Relaxed surfaces of ScVO4 (I41/amd)

Miller indices refer to the conventional cell with roughly a = 6.8 Å, c = 6.1 Å. A slab's termination, or an adsorbate's site, needn't be the most stable one. Unless it was free, the lattice is the bulk crystal's, which may come from another functional.

A (100) slab with H added as an adsorbate (1 H, 48 O, 12 Sc and 12 V atoms, net moment 1 μB), relaxed in r2SCAN+U with the first 24 atoms held:
73
Lattice="6.7799 0 0 0 12.2436 0 0 0 24.2953" pbc="T T F"
O 5.484 2.685 6.272
O 2.088 3.419 6.273
O 4.667 8.804 6.271
O 1.277 9.538 6.272
O 0.746 1.013 7.33
O 4.135 5.088 7.329
O 2.623 7.135 7.331
O 6.013 11.21 7.327
O 3.429 1.302 7.372
V 2.037 2.218 7.418
V 5.427 3.884 7.419
O 0.037 4.805 7.38
O 6.72 7.422 7.378
V 1.332 8.34 7.42
V 4.721 10.005 7.416
O 3.331 10.926 7.371
Sc 5.429 1.022 7.622
Sc 2.038 5.079 7.625
Sc 4.72 7.143 7.623
Sc 1.33 11.201 7.622
O 5.356 2.835 8.818
O 1.968 3.266 8.818
O 4.79 8.958 8.817
O 1.402 9.391 8.818
O 5.055 0.362 9.587
O 1.691 5.732 9.593
O 5.082 6.481 9.583
O 1.692 11.843 9.608
V 1.681 0.707 10.907
O 0.366 1.789 10.85
O 2.97 1.833 10.941
Sc 5.064 2.361 10.887
Sc 1.675 3.746 10.883
O 3.754 4.308 10.853
O 6.37 4.255 10.909
V 5.081 5.385 10.879
V 1.691 6.828 10.899
O 0.404 7.95 10.913
O 3.009 7.909 10.889
Sc 1.684 9.871 10.883
O 6.387 10.442 10.87
V 5.069 11.526 10.904
Sc 5.098 8.487 10.958
O 3.776 10.408 10.964
O 5.051 0.441 12.167
O 1.634 5.685 12.178
O 5.139 6.495 12.173
O 1.7 11.846 12.212
O 4.726 2.912 12.965
O 1.311 3.204 12.99
O 5.438 8.971 12.986
O 1.944 9.363 12.971
Sc 4.564 1.124 14.117
Sc 5.524 7.181 14.141
Sc 1.27 5.035 14.152
Sc 2.197 11.109 14.151
O 3.515 7.412 14.304
V 2.11 8.281 14.345
V 1.213 2.184 14.395
V 4.642 3.948 14.376
O 3.25 4.859 14.427
O 4.237 11.327 14.43
O 2.494 0.994 14.489
O 6.553 1.28 14.513
O 5.97 5.102 14.49
O 0.83 7.073 14.485
V 5.486 9.998 14.476
O 0.228 11.081 14.765
H 6.762 12.044 14.832
O 4.539 2.741 15.508
O 1.224 3.381 15.53
O 2.256 9.473 15.493
O 5.597 8.728 15.552

A (100) slab with H added as an adsorbate (1 H, 48 O, 12 Sc and 12 V atoms, net moment 1 μB), relaxed in r2SCAN+U with the first 24 atoms held:
73
Lattice="6.7799 0 0 0 12.2436 0 0 0 24.2953" pbc="T T F"
O 5.484 2.685 6.272
O 2.088 3.419 6.273
O 4.667 8.804 6.271
O 1.277 9.538 6.272
O 0.746 1.013 7.33
O 4.135 5.088 7.329
O 2.623 7.135 7.331
O 6.013 11.21 7.327
O 3.429 1.302 7.372
V 2.037 2.218 7.418
V 5.427 3.884 7.419
O 0.037 4.805 7.38
O 6.72 7.422 7.378
V 1.332 8.34 7.42
V 4.721 10.005 7.416
O 3.331 10.926 7.371
Sc 5.429 1.022 7.622
Sc 2.038 5.079 7.625
Sc 4.72 7.143 7.623
Sc 1.33 11.201 7.622
O 5.356 2.835 8.818
O 1.968 3.266 8.818
O 4.79 8.958 8.817
O 1.402 9.391 8.818
O 5.228 0.357 9.602
O 1.839 5.731 9.629
O 4.921 6.511 9.608
O 1.517 11.786 9.617
V 1.741 0.719 10.891
O 3.132 1.764 10.904
O 0.514 2.004 10.918
Sc 5.2 2.354 10.886
Sc 1.804 3.715 10.884
O 3.918 4.2 10.93
O 6.513 4.508 10.927
V 5.1 5.431 10.919
V 1.657 6.829 10.924
O 0.23 7.741 10.907
O 2.841 8.09 10.903
Sc 4.942 8.464 10.86
Sc 1.583 9.943 10.866
O 3.664 10.587 10.904
V 5.075 11.521 10.907
O 6.235 10.241 10.959
O 5.248 0.416 12.184
O 4.872 6.597 12.189
O 1.555 11.77 12.214
O 1.841 5.751 12.251
O 5.464 2.923 13.029
O 2.022 3.231 13.006
O 1.363 9.335 13.003
O 4.527 9.082 13.104
Sc 5.469 1.111 14.13
Sc 4.598 7.142 14.139
Sc 1.172 11.179 14.079
Sc 2.096 4.998 14.183
O 3.46 1.121 14.292
O 6.593 7.37 14.283
V 2.111 2.124 14.352
V 1.208 8.274 14.372
O 0.758 0.979 14.501
V 5.493 3.919 14.455
O 4.188 5.122 14.503
V 4.63 10.003 14.536
O 5.876 11.219 14.475
O 0.139 4.774 14.621
O 2.533 7.123 14.584
O 3.081 10.839 15.069
O 2.253 3.281 15.525
O 1.053 9.457 15.545
O 5.428 2.678 15.558
O 4.767 8.792 15.623
H 2.687 10.286 15.776

A (100) slab with H added as an adsorbate (1 H, 48 O, 12 Sc and 12 V atoms, net moment 1 μB), relaxed in r2SCAN+U with the first 24 atoms held:
73
Lattice="6.7799 0 0 0 12.2436 0 0 0 24.2953" pbc="T T F"
O 5.484 2.685 6.272
O 2.088 3.419 6.273
O 4.667 8.804 6.271
O 1.277 9.538 6.272
O 0.746 1.013 7.33
O 4.135 5.088 7.329
O 2.623 7.135 7.331
O 6.013 11.21 7.327
O 3.429 1.302 7.372
V 2.037 2.218 7.418
V 5.427 3.884 7.419
O 0.037 4.805 7.38
O 6.72 7.422 7.378
V 1.332 8.34 7.42
V 4.721 10.005 7.416
O 3.331 10.926 7.371
Sc 5.429 1.022 7.622
Sc 2.038 5.079 7.625
Sc 4.72 7.143 7.623
Sc 1.33 11.201 7.622
O 5.356 2.835 8.818
O 1.968 3.266 8.818
O 4.79 8.958 8.817
O 1.402 9.391 8.818
O 5.085 0.368 9.591
O 1.702 5.726 9.612
O 5.064 6.499 9.598
O 1.683 11.861 9.588
O 0.376 1.829 10.837
V 1.683 0.729 10.872
O 2.991 1.83 10.914
Sc 5.072 2.346 10.887
Sc 1.681 3.748 10.886
O 3.766 4.29 10.868
O 6.378 4.285 10.922
V 5.074 5.384 10.888
V 1.689 6.829 10.914
O 0.387 7.931 10.943
O 2.996 7.927 10.9
Sc 5.081 8.472 10.889
O 3.778 10.405 10.931
O 6.383 10.405 10.869
V 5.08 11.505 10.889
Sc 1.694 9.863 10.962
O 5.067 0.383 12.176
O 1.661 5.717 12.213
O 5.091 6.492 12.185
O 1.677 11.89 12.186
O 4.778 2.835 12.98
O 1.379 3.236 12.967
O 5.4 8.948 12.986
O 1.99 9.464 13.002
Sc 5.419 7.121 14.144
Sc 2.078 11.198 14.127
Sc 4.738 1.022 14.15
Sc 1.287 5.023 14.17
O 6.748 1.186 14.375
V 1.32 2.168 14.352
V 4.69 3.858 14.394
O 3.429 7.358 14.362
V 2.017 8.231 14.375
V 5.453 9.981 14.394
O 2.652 1.018 14.456
O 3.274 4.737 14.491
O 5.969 5.065 14.46
O 0.692 7.08 14.518
O 0.115 10.799 14.529
O 4.198 11.22 14.454
O 4.719 2.646 15.529
O 1.204 3.352 15.511
O 5.375 8.779 15.548
O 2.229 9.648 15.63
H 2.94 9.499 16.263

A (100) slab with H added as an adsorbate (1 H, 48 O, 12 Sc and 12 V atoms, net moment 1 μB), relaxed in r2SCAN+U with the first 24 atoms held:
73
Lattice="6.7799 0 0 0 12.2436 0 0 0 24.2953" pbc="T T F"
O 5.484 2.685 6.272
O 2.088 3.419 6.273
O 4.667 8.804 6.271
O 1.277 9.538 6.272
O 0.746 1.013 7.33
O 4.135 5.088 7.329
O 2.623 7.135 7.331
O 6.013 11.21 7.327
O 3.429 1.302 7.372
V 2.037 2.218 7.418
V 5.427 3.884 7.419
O 0.037 4.805 7.38
O 6.72 7.422 7.378
V 1.332 8.34 7.42
V 4.721 10.005 7.416
O 3.331 10.926 7.371
Sc 5.429 1.022 7.622
Sc 2.038 5.079 7.625
Sc 4.72 7.143 7.623
Sc 1.33 11.201 7.622
O 5.356 2.835 8.818
O 1.968 3.266 8.818
O 4.79 8.958 8.817
O 1.402 9.391 8.818
O 5.238 0.352 9.587
O 1.796 5.729 9.609
O 4.92 6.468 9.582
O 1.55 11.838 9.627
V 1.728 0.714 10.908
O 3.142 1.632 10.875
O 0.529 1.95 10.885
Sc 5.202 2.35 10.896
Sc 1.766 3.793 10.877
O 3.882 4.146 10.896
O 6.483 4.443 10.894
V 5.069 5.393 10.883
V 1.636 6.835 10.905
O 0.227 7.769 10.918
O 2.832 8.072 10.879
Sc 1.602 9.905 10.883
O 6.267 10.287 10.944
O 3.667 10.575 10.908
V 5.077 11.526 10.9
Sc 4.932 8.482 10.972
O 5.267 0.438 12.152
O 1.818 5.719 12.195
O 4.861 6.52 12.151
O 1.586 11.87 12.231
O 2.008 3.228 12.943
O 5.492 2.913 12.99
O 4.599 8.989 13.016
O 1.41 9.401 12.975
Sc 5.502 1.092 14.138
Sc 4.585 7.186 14.13
O 3.487 1.153 14.22
Sc 2.103 5.003 14.164
O 6.622 7.364 14.154
Sc 1.188 11.163 14.17
V 2.134 2.134 14.307
V 1.212 8.273 14.312
V 5.5 3.921 14.42
O 5.914 11.29 14.444
O 0.798 1 14.512
O 4.193 5.106 14.461
O 2.5 7.082 14.518
V 4.667 9.999 14.528
O 0.147 4.774 14.598
O 3.086 10.902 15.12
O 5.433 2.685 15.529
O 2.285 3.295 15.475
O 0.993 9.434 15.492
O 4.643 8.674 15.561
H 2.86 10.467 15.955

A (100) slab (48 O, 12 Sc and 12 V atoms), relaxed in r2SCAN+U with the first 24 atoms held:
72
Lattice="6.7799 0 0 0 12.2436 0 0 0 24.2953" pbc="T T F"
O 5.484 2.685 6.272
O 2.088 3.419 6.273
O 4.667 8.804 6.271
O 1.277 9.538 6.272
O 0.746 1.013 7.33
O 4.135 5.088 7.329
O 2.623 7.135 7.331
O 6.013 11.21 7.327
O 3.429 1.302 7.372
V 2.037 2.218 7.418
V 5.427 3.884 7.419
O 0.037 4.805 7.38
O 6.72 7.422 7.378
V 1.332 8.34 7.42
V 4.721 10.005 7.416
O 3.331 10.926 7.371
Sc 5.429 1.022 7.622
Sc 2.038 5.079 7.625
Sc 4.72 7.143 7.623
Sc 1.33 11.201 7.622
O 5.356 2.835 8.818
O 1.968 3.266 8.818
O 4.79 8.958 8.817
O 1.402 9.391 8.818
O 5.087 0.372 9.598
O 1.7 5.728 9.602
O 5.06 6.496 9.6
O 1.669 11.85 9.6
V 1.685 0.718 10.895
O 0.381 1.819 10.867
O 2.993 1.813 10.921
Sc 5.076 2.349 10.897
Sc 1.687 3.755 10.896
O 3.771 4.286 10.869
O 6.382 4.288 10.923
V 5.076 5.386 10.896
V 1.684 6.839 10.897
O 0.377 7.937 10.922
O 2.989 7.939 10.87
Sc 5.073 8.471 10.896
Sc 1.68 9.878 10.895
O 3.765 10.41 10.926
O 6.375 10.407 10.867
V 5.071 11.508 10.895
O 5.064 0.375 12.191
O 1.674 5.733 12.195
O 5.088 6.496 12.192
O 1.692 11.855 12.194
O 4.791 2.835 12.977
O 1.412 3.272 12.973
O 5.358 8.957 12.976
O 1.957 9.395 12.972
Sc 4.728 1.017 14.167
Sc 1.336 5.086 14.17
Sc 5.422 7.138 14.168
Sc 2.034 11.207 14.168
O 6.732 1.295 14.399
V 1.339 2.222 14.369
V 4.728 3.878 14.379
O 3.336 4.796 14.432
O 3.416 7.415 14.394
V 2.031 8.343 14.368
V 5.422 10 14.378
O 0.035 10.917 14.433
O 2.631 1.017 14.463
O 6.017 5.085 14.46
O 0.738 7.139 14.463
O 4.133 11.207 14.457
O 4.685 2.675 15.523
O 1.274 3.417 15.518
O 5.463 8.796 15.522
O 2.098 9.538 15.517
